Relaxed structures from a DFT study of interstitial Zn at the As core of the 90° Shockley partial in GaAs (F-43m)

They can include metastable forms and reference structures, such as a clean host or a free molecule. Learned potentials proposed many of the starting structures, and made any amorphous part.

The defect in the dipole's cell (As288Ga288Zn, charge -3, net moment 1 μB), relaxed in r2SCAN:
577
Lattice="19.6274 -19.6999 0.0151 21.968 19.6999 -0.0305 0 0 16.0337" pbc="T T T"
As 20.45 -16.835 0.034
Ga 22.733 -16.004 0.025
As 15.69 -13.544 0.026
As 22.631 -13.547 0.015
Ga 18.003 -12.723 0.023
As 10.981 -10.277 0.022
As 17.965 -10.26 0.014
Ga 20.28 -9.446 0.009
As 20.299 -6.988 0.008
Ga 22.612 -6.166 0.003
Ga 8.6 -6.128 0.019
Ga 15.691 -6.148 0.003
As 8.51 -3.669 0.023
As 22.703 -3.711 0.004
As 36.231 -3.743 0.043
Ga 31.814 -2.99 0.026
Ga 3.83 -2.876 0.027
Ga 18.167 -2.874 0
Ga 25.013 -2.878 0.004
As 31.822 -0.557 0.034
As 18.497 -0.428 -0.003
As 25.211 -0.42 0.021
As 35.465 2.812 0.035
As 21.133 2.866 -0.007
Ga 23.473 3.692 -0.004
Ga 37.763 3.689 0.017
Ga 16.643 3.759 -0.006
As 30.608 6.044 -0.008
As 16.715 6.194 -0.005
As 23.588 6.15 -0.007
Ga 32.945 6.921 0.006
Ga 19.01 7 -0.009
Ga 25.925 6.956 -0.004
As 19.028 9.446 -0.005
As 25.955 9.421 -0.006
Ga 14.435 10.239 0.007
Ga 28.284 10.24 0.001
Ga 21.329 10.263 -0.008
As 14.408 12.674 0.037
As 21.293 12.714 -0.005
As 28.255 12.708 -0.007
Ga 16.688 13.52 0.006
Ga 23.596 13.534 -0.007
As 23.498 15.987 -0.004
Ga 18.865 16.812 0.013
As 3.505 -0.422 0.102
As 38.281 -0.428 0.056
Ga 1.175 0.41 0.062
Ga 7.925 0.396 0.062
Ga 27.527 0.39 0.067
Ga 30.64 3.528 0.05
Ga 35.94 0.348 0.197
Ga 13.878 0.626 0.27
Ga 11.64 0.617 1.306
Ga 12.174 -6.06 1.946
As 12.235 -3.576 1.856
As 28.716 -0.505 1.937
As 10.974 2.939 1.897
Ga 8.714 7.022 1.944
As 17.003 -16.831 2.045
Ga 19.295 -15.997 2.038
As 19.179 -13.541 2.024
As 26.057 -13.504 1.991
Ga 14.476 -12.754 2.028
Ga 21.479 -12.723 2.017
As 14.468 -10.269 2.016
As 21.436 -10.268 2.01
As 28.315 -10.249 1.982
Ga 30.627 -9.481 1.988
Ga 9.821 -9.408 2.028
Ga 16.797 -9.441 2.02
Ga 23.735 -9.441 2.006
As 30.612 -7.06 1.985
As 16.826 -6.972 2.023
As 23.75 -6.993 2.002
As 9.83 -6.912 2.018
Ga 19.157 -6.161 2.016
Ga 26.054 -6.185 1.99
Ga 32.879 -6.182 2.048
As 5.043 -3.681 2.037
As 19.267 -3.701 2.022
As 26.126 -3.74 1.986
Ga 21.597 -2.869 2.012
Ga 28.421 -2.924 1.98
Ga 14.671 -2.813 1.981
Ga 35.115 -2.818 2.038
As 34.586 -0.451 2.038
As 21.842 -0.415 2.03
Ga 17.478 0.412 2.031
Ga 24.159 0.428 2.025
Ga 39.362 0.413 2.044
As 4.255 2.867 2.013
As 17.712 2.869 2
As 24.617 2.862 1.999
Ga 27.019 3.649 1.998
Ga 34.176 3.552 2.027
Ga 20.017 3.699 2.003
Ga 6.504 3.755 1.967
Ga 13.215 3.831 1.965
As 27.092 6.123 1.997
As 34.12 6.063 2.005
As 13.276 6.249 1.992
As 20.131 6.156 1.997
Ga 29.455 6.903 2.01
Ga 15.58 7.001 1.997
Ga 22.444 6.981 1.998
As 15.587 9.434 2.003
As 22.48 9.438 1.998
As 29.471 9.403 1.999
Ga 17.877 10.259 1.999
Ga 24.797 10.259 1.998
As 17.84 12.701 2.005
As 24.773 12.721 2
Ga 20.128 13.528 2.001
Ga 27.091 13.557 2.002
As 20.03 15.974 2.007
Ga 22.308 16.808 2.001
As 22.04 19.267 2.022
As 32.853 -3.744 2.098
Ga 7.358 -2.799 2.071
As 15.193 -0.402 2.059
Ga 4.689 0.419 2.087
As 31.779 2.714 2.062
As 7.067 -0.341 2.214
Zn 31.017 0.378 2.193
As 11.747 -0.364 3.63
Ga 11.187 -2.755 3.915
Ga 27.635 0.346 3.903
Ga 35.881 0.351 3.902
Ga 9.866 3.809 3.929
As 9.856 6.24 3.94
As 20.458 -16.832 4.041
Ga 22.743 -16.001 4.035
As 15.693 -13.547 4.027
As 22.629 -13.548 4.021
Ga 18.006 -12.724 4.025
Ga 24.917 -12.722 4.01
As 10.984 -10.275 4.028
As 17.973 -10.263 4.019
As 24.869 -10.277 4.006
Ga 27.164 -9.471 3.991
Ga 13.303 -9.4 4.011
Ga 20.288 -9.445 4.014
As 20.316 -6.988 4.011
As 27.155 -7.042 3.993
As 13.317 -6.908 3.988
Ga 29.466 -6.313 3.987
Ga 22.628 -6.158 4.005
Ga 15.668 -6.116 4.026
Ga 8.678 -6.016 4.029
As 29.455 -3.91 3.958
As 22.734 -3.705 4.002
As 36.237 -3.738 4.018
As 15.755 -3.648 4.036
As 8.706 -3.507 4.037
Ga 3.805 -2.886 4.032
Ga 18.132 -2.853 4.026
Ga 25.049 -2.879 3.988
As 3.488 -0.428 4.039
As 25.303 -0.43 3.99
As 38.238 -0.427 4.021
Ga 1.173 0.413 4.037
Ga 14.04 0.4 4.044
As 28.168 2.787 4.002
As 35.462 2.819 4.014
As 14.283 2.875 3.954
As 21.141 2.871 4.008
As 7.585 2.998 3.996
Ga 30.623 3.561 4.037
Ga 16.579 3.69 3.996
Ga 23.482 3.702 4
Ga 37.76 3.689 4.005
As 16.685 6.144 3.998
As 30.608 6.066 4.039
As 23.598 6.163 4
Ga 32.949 6.925 4.005
Ga 12.146 7.033 3.994
Ga 18.985 6.972 3.999
Ga 25.937 6.975 3.996
As 19.015 9.423 4
As 25.978 9.446 3.998
As 12.137 9.457 3.994
Ga 14.439 10.241 4
Ga 21.317 10.251 4.002
Ga 28.312 10.28 3.997
As 14.414 12.67 4.006
As 21.284 12.702 4.004
As 28.316 12.768 3.998
Ga 16.69 13.525 4.006
Ga 23.585 13.524 4.003
As 23.481 15.977 4.005
Ga 18.869 16.817 4.008
Ga 31.668 -2.988 4.129
As 18.459 -0.407 4.094
Ga 20.791 0.424 4.06
Ga 8.093 0.612 4.299
As 31.147 -0.601 4.534
Ga 10.324 0.607 5.336
As 28.898 -0.63 5.746
As 10.951 2.931 5.91
As 16.986 -16.832 6.045
Ga 19.285 -16.004 6.043
As 19.173 -13.544 6.033
As 26.054 -13.503 6.028
Ga 14.512 -12.718 6.027
Ga 21.476 -12.726 6.027
As 21.435 -10.269 6.021
As 28.315 -10.254 5.995
As 14.486 -10.245 6.012
Ga 30.617 -9.465 6.015
Ga 9.822 -9.409 6.03
Ga 16.813 -9.432 6.021
Ga 23.735 -9.442 6.008
As 16.846 -6.97 6.014
As 23.752 -6.993 6.008
As 30.607 -7.043 6.013
As 9.828 -6.915 6.033
Ga 32.907 -6.26 6.034
Ga 19.178 -6.157 6.015
Ga 26.059 -6.194 5.999
Ga 12.169 -6.062 6.011
As 26.123 -3.751 5.993
As 5.019 -3.713 6.024
As 19.298 -3.701 6.011
As 12.218 -3.573 6.008
Ga 28.434 -3.022 5.952
Ga 21.634 -2.867 6.011
Ga 35.085 -2.896 6.009
Ga 7.319 -2.821 6.021
As 21.949 -0.419 6.023
As 34.863 -0.438 5.955
Ga 24.278 0.422 6.006
Ga 39.334 0.413 6.02
As 4.25 2.873 6.027
As 17.685 2.868 6.009
As 24.623 2.87 6.001
Ga 13.237 3.729 5.969
Ga 20.005 3.695 6.004
Ga 27.001 3.668 5.973
Ga 34.264 3.656 6.022
Ga 6.509 3.757 6.026
As 27.088 6.138 6.001
As 34.165 6.131 6.01
As 13.263 6.178 5.985
As 20.123 6.154 6.004
Ga 8.717 7.011 5.96
Ga 15.56 6.979 5.997
Ga 22.439 6.976 6.001
Ga 29.437 6.951 6.013
As 15.578 9.419 6
As 22.476 9.432 6.004
As 29.463 9.433 6.01
Ga 17.872 10.247 6.002
Ga 24.795 10.247 6.003
As 17.839 12.69 6.002
As 24.765 12.705 6.003
Ga 20.126 13.531 6.007
Ga 27.079 13.532 5.998
As 20.033 15.98 6.008
Ga 22.312 16.818 6.011
As 22.052 19.281 6.022
As 32.868 -3.845 6.055
Ga 14.62 -2.782 6.061
As 6.78 -0.408 6.101
Ga 4.507 0.41 6.071
Ga 17.273 0.426 6.08
As 31.93 2.798 6.061
As 14.891 -0.329 6.203
Ga 32.536 0.377 6.239
As 10.212 -0.39 7.64
Ga 10.815 -2.779 7.918
As 25.484 -0.423 7.939
Ga 27.907 0.386 7.88
Ga 9.879 3.779 7.928
As 20.455 -16.832 8.048
Ga 22.737 -16 8.041
As 15.688 -13.546 8.037
As 22.634 -13.542 8.031
Ga 18.004 -12.721 8.038
Ga 24.912 -12.68 8.019
As 10.985 -10.27 8.039
As 17.971 -10.256 8.03
As 24.878 -10.24 8.015
Ga 13.314 -9.428 8.019
Ga 20.289 -9.438 8.025
Ga 27.18 -9.438 7.999
As 13.349 -6.952 7.994
As 20.319 -6.978 8.023
As 27.188 -6.999 8.007
Ga 22.638 -6.152 8.016
Ga 29.494 -6.216 8.016
Ga 8.6 -6.126 8.038
Ga 15.693 -6.145 8.019
As 29.526 -3.783 7.998
As 36.231 -3.756 8.008
As 8.51 -3.668 8.042
As 15.813 -3.688 8.012
As 22.756 -3.693 8.014
Ga 3.834 -2.877 8.044
Ga 18.167 -2.87 8.015
Ga 25.084 -2.863 8
As 18.493 -0.423 8.011
As 38.241 -0.435 8.018
Ga 35.891 0.329 8.024
Ga 20.808 0.424 7.991
As 28.201 2.836 7.959
As 35.463 2.8 8.023
As 7.641 2.878 8.006
As 21.135 2.872 8.007
As 14.359 3.008 8.006
Ga 30.622 3.603 8.012
Ga 23.477 3.702 7.999
Ga 37.762 3.687 8.023
Ga 16.639 3.766 8.011
As 30.612 6.092 8.01
As 9.848 6.213 7.96
As 16.711 6.2 8.007
As 23.587 6.158 8.007
Ga 32.955 6.933 8.014
Ga 12.143 7.001 7.987
Ga 19.006 7.004 8.008
Ga 25.925 6.958 8.006
As 12.136 9.43 7.995
As 19.027 9.448 8.009
As 25.956 9.422 8.011
Ga 14.441 10.215 8.008
Ga 28.283 10.243 8.018
Ga 21.328 10.264 8.008
As 14.417 12.641 8.022
As 21.294 12.714 8.009
As 28.255 12.71 8.013
Ga 16.689 13.507 8.002
Ga 23.597 13.533 8.01
As 23.501 15.986 8.01
Ga 18.861 16.807 8.006
Ga 31.825 -3.015 8.086
As 3.511 -0.422 8.117
Ga 1.184 0.411 8.07
Ga 7.927 0.395 8.082
Ga 13.87 0.63 8.292
As 32.306 -0.666 8.401
Ga 11.637 0.618 9.329
As 12.234 -3.575 9.873
Ga 24.259 0.421 9.919
As 10.972 2.94 9.917
As 17.004 -16.832 10.047
Ga 19.297 -15.996 10.049
As 19.181 -13.54 10.039
As 26.056 -13.504 10.007
Ga 14.476 -12.763 10.042
Ga 21.482 -12.719 10.033
As 14.467 -10.275 10.03
As 21.443 -10.262 10.027
As 28.312 -10.249 10
Ga 30.618 -9.478 10.014
Ga 9.823 -9.408 10.046
Ga 16.797 -9.443 10.035
Ga 23.744 -9.431 10.024
As 30.607 -7.053 10.019
As 16.83 -6.972 10.036
As 23.767 -6.98 10.02
As 9.83 -6.912 10.036
Ga 19.163 -6.158 10.026
Ga 26.074 -6.166 10.012
Ga 12.175 -6.06 9.963
As 19.281 -3.697 10.028
As 26.165 -3.713 10.01
Ga 21.617 -2.863 10.007
Ga 28.482 -2.926 10.01
Ga 35.13 -2.911 10.022
Ga 14.67 -2.812 9.996
As 28.773 -0.472 9.976
As 34.698 -0.515 9.96
As 21.91 -0.412 9.986
Ga 17.475 0.417 10.042
Ga 39.347 0.413 10.007
As 31.731 2.764 10.049
As 4.255 2.867 10.03
As 17.711 2.875 10.014
As 24.634 2.864 9.992
Ga 34.196 3.529 10.025
Ga 27.028 3.645 9.994
Ga 20.018 3.704 10.015
Ga 6.503 3.755 9.984
Ga 13.213 3.83 9.984
As 34.115 6.046 10.016
As 27.097 6.12 10.005
As 13.276 6.248 10.011
As 20.129 6.16 10.014
Ga 29.453 6.916 10.03
Ga 8.712 7.021 9.961
Ga 15.581 6.998 10.015
Ga 22.443 6.983 10.014
As 15.588 9.428 10.017
As 22.478 9.44 10.016
As 29.47 9.411 10.021
Ga 17.876 10.258 10.014
Ga 24.797 10.258 10.016
As 17.839 12.701 10.012
As 24.772 12.719 10.019
Ga 20.127 13.526 10.012
Ga 27.089 13.556 10.022
As 20.027 15.972 10.007
Ga 22.305 16.808 10.008
As 22.029 19.267 10.014
Ga 32.912 -6.295 10.058
As 32.906 -3.891 10.076
As 5.042 -3.682 10.056
Ga 7.356 -2.799 10.09
As 15.192 -0.401 10.073
Ga 4.685 0.419 10.106
As 7.064 -0.342 10.232
Ga 31.076 0.373 10.159
As 11.749 -0.364 11.65
Ga 11.187 -2.755 11.933
Ga 27.564 0.421 11.879
Ga 35.939 0.368 11.91
Ga 9.864 3.809 11.947
As 15.692 -13.553 12.042
As 22.631 -13.546 12.038
Ga 18.006 -12.727 12.041
Ga 24.92 -12.715 12.026
As 10.985 -10.281 12.044
As 17.971 -10.266 12.034
As 24.877 -10.266 12.024
Ga 27.174 -9.451 12.008
Ga 13.304 -9.403 12.026
Ga 20.286 -9.447 12.029
As 20.312 -6.989 12.024
As 27.174 -7.014 12.018
As 13.318 -6.91 12.002
Ga 22.623 -6.158 12.017
Ga 29.482 -6.239 12.02
Ga 15.67 -6.116 12.039
Ga 8.677 -6.017 12.047
As 29.513 -3.809 12.026
As 22.727 -3.703 12.01
As 36.253 -3.748 12.033
As 15.76 -3.648 12.046
Ga 3.798 -2.885 12.048
Ga 18.137 -2.852 12.029
Ga 25.042 -2.875 11.997
As 25.253 -0.414 11.954
As 38.284 -0.433 12.006
Ga 1.152 0.411 12.045
Ga 20.824 0.419 12.028
As 28.158 2.819 12.032
As 35.464 2.817 12.027
As 14.285 2.874 11.971
As 21.148 2.869 12.013
As 7.584 2.998 12.014
Ga 16.58 3.692 12.014
Ga 23.49 3.691 12.004
Ga 37.771 3.683 12.016
As 16.684 6.147 12.019
As 9.855 6.24 11.957
As 23.6 6.155 12.011
Ga 32.954 6.917 12.022
Ga 12.144 7.031 12.012
Ga 18.984 6.974 12.018
Ga 25.939 6.964 12.012
As 19.012 9.427 12.02
As 25.978 9.438 12.014
As 12.138 9.455 12.012
Ga 14.45 10.214 12.028
Ga 21.314 10.252 12.02
Ga 28.311 10.279 12.019
As 14.435 12.634 12.041
As 21.278 12.705 12.022
As 28.314 12.767 12.017
Ga 16.701 13.513 12.023
Ga 23.58 13.526 12.019
As 23.472 15.979 12.02
Ga 18.885 16.809 12.015
As 20.454 -16.831 12.055
Ga 22.741 -16 12.051
As 8.706 -3.507 12.055
Ga 31.821 -3.049 12.08
As 3.473 -0.428 12.052
As 18.482 -0.407 12.086
Ga 14.043 0.399 12.061
Ga 30.62 3.565 12.074
As 30.608 6.065 12.058
As 31.885 -0.614 12.218
Ga 8.091 0.611 12.317
Ga 10.322 0.607 13.353
As 10.951 2.931 13.926
As 26.054 -13.501 14.044
Ga 14.52 -12.717 14.047
Ga 21.47 -12.736 14.044
As 21.422 -10.282 14.037
As 14.486 -10.246 14.028
As 28.317 -10.25 14.011
Ga 23.72 -9.461 14.025
Ga 30.618 -9.456 14.026
Ga 9.822 -9.415 14.048
Ga 16.813 -9.433 14.037
As 16.841 -6.972 14.028
As 23.715 -7.02 14.026
As 30.615 -7.031 14.029
As 9.829 -6.918 14.048
Ga 19.171 -6.16 14.029
Ga 26.014 -6.236 14.02
Ga 12.171 -6.064 14.026
As 26.031 -3.806 14.022
As 5.015 -3.712 14.04
As 19.286 -3.705 14.022
As 12.222 -3.574 14.023
Ga 28.324 -3.087 14.023
Ga 21.618 -2.873 14.019
Ga 7.316 -2.82 14.038
As 28.132 -0.639 13.984
As 21.917 -0.425 14.022
Ga 24.226 0.431 14.003
As 4.247 2.873 14.043
As 17.691 2.866 14.023
As 24.612 2.869 14.02
Ga 13.239 3.727 13.985
Ga 20.012 3.687 14.016
Ga 26.989 3.663 14.031
Ga 6.507 3.758 14.042
As 20.125 6.148 14.019
As 27.085 6.133 14.023
As 34.171 6.14 14.032
As 13.265 6.175 14.001
Ga 29.437 6.936 14.043
Ga 8.717 7.014 13.976
Ga 15.562 6.979 14.024
Ga 22.443 6.968 14.017
As 15.579 9.419 14.038
As 22.476 9.427 14.02
As 29.464 9.423 14.028
Ga 24.794 10.243 14.019
Ga 17.871 10.251 14.026
As 17.836 12.697 14.033
As 24.762 12.703 14.019
Ga 20.123 13.534 14.029
Ga 27.076 13.533 14.015
As 20.026 15.985 14.034
Ga 22.307 16.819 14.03
As 22.044 19.281 14.042
As 16.978 -16.835 14.066
Ga 19.28 -16.011 14.06
As 19.168 -13.552 14.05
Ga 32.926 -6.271 14.058
As 32.915 -3.854 14.08
Ga 35.139 -2.918 14.051
Ga 14.626 -2.783 14.074
Ga 30.424 -0.53 14.136
As 35.188 -0.454 14.06
As 6.773 -0.408 14.117
Ga 4.497 0.409 14.085
Ga 17.297 0.422 14.086
Ga 39.322 0.411 14.051
As 31.962 2.776 14.068
Ga 34.288 3.672 14.051
As 14.908 -0.331 14.214
Ga 32.99 0.459 14.162
As 10.211 -0.391 15.654
Ga 10.816 -2.78 15.933
Ga 9.88 3.781 15.944
Ga 24.909 -12.686 16.037
As 24.871 -10.248 16.032
Ga 13.311 -9.433 16.036
Ga 27.174 -9.448 16.016
As 13.347 -6.955 16.01
As 27.172 -7.014 16.02
Ga 29.476 -6.227 16.028
As 29.512 -3.801 16.024
As 15.812 -3.69 16.03
Ga 20.812 0.419 16.019
As 28.16 2.795 16.012
As 7.641 2.879 16.021
As 14.362 3.006 16.022
As 9.85 6.215 15.975
Ga 12.146 7.001 16
As 12.139 9.431 16.004
